Relaxed crystal structures

CaYCu4 (Imm2), relaxed in r2SCAN:
{"group": "Imm2", "cell": {"a": 4.234, "b": 6.974, "c": 7.288}, "sites": [["Ca", "2a", 0, 0, 0], ["Y", "2b", 0, 0.5, 0.0928], ["Cu", "4d", 0, 0.1875, 0.3848], ["Cu", "4d", 0, 0.3042, 0.712]]}

YZrPt4 (Amm2), relaxed in r2SCAN:
{"group": "Amm2", "cell": {"a": 4.004, "b": 4.135, "c": 12.822}, "sites": [["Y", "2a", 0, 0, 0], ["Zr", "2a", 0, 0, 0.305], ["Pt", "2a", 0, 0, 0.6598], ["Pt", "2b", 0.5, 0, 0.1593], ["Pt", "2b", 0.5, 0, 0.4841], ["Pt", "2b", 0.5, 0, 0.8187]]}

YPt4Al (Cmmm), relaxed in r2SCAN:
{"group": "Cmmm", "cell": {"a": 5.493, "b": 8.652, "c": 4.426}, "sites": [["Y", "2a", 0, 0, 0], ["Pt", "4i", 0, 0.3372, 0], ["Pt", "4f", 0.25, 0.25, 0.5], ["Al", "2c", 0.5, 0, 0.5]]}

YPt4Al (Pmma), relaxed in r2SCAN:
{"group": "Pmma", "cell": {"a": 9.222, "b": 4.416, "c": 5.163}, "sites": [["Y", "2e", 0.25, 0, 0.2367], ["Pt", "2b", 0, 0.5, 0], ["Pt", "2f", 0.25, 0.5, 0.6674], ["Pt", "4i", 0.0826, 0, 0.7409], ["Al", "2d", 0, 0.5, 0.5]]}

YPt4Al (P63mc), relaxed in r2SCAN:
{"group": "P6_3mc", "cell": {"a": 5.428, "c": 7.956}, "sites": [["Y", "2b", "1/3", "2/3", 0], ["Pt", "2b", "1/3", "2/3", 0.367], ["Pt", "6c", 0.1689, 0.8311, 0.6667], ["Al", "2a", 0, 0, 0.4104]]}
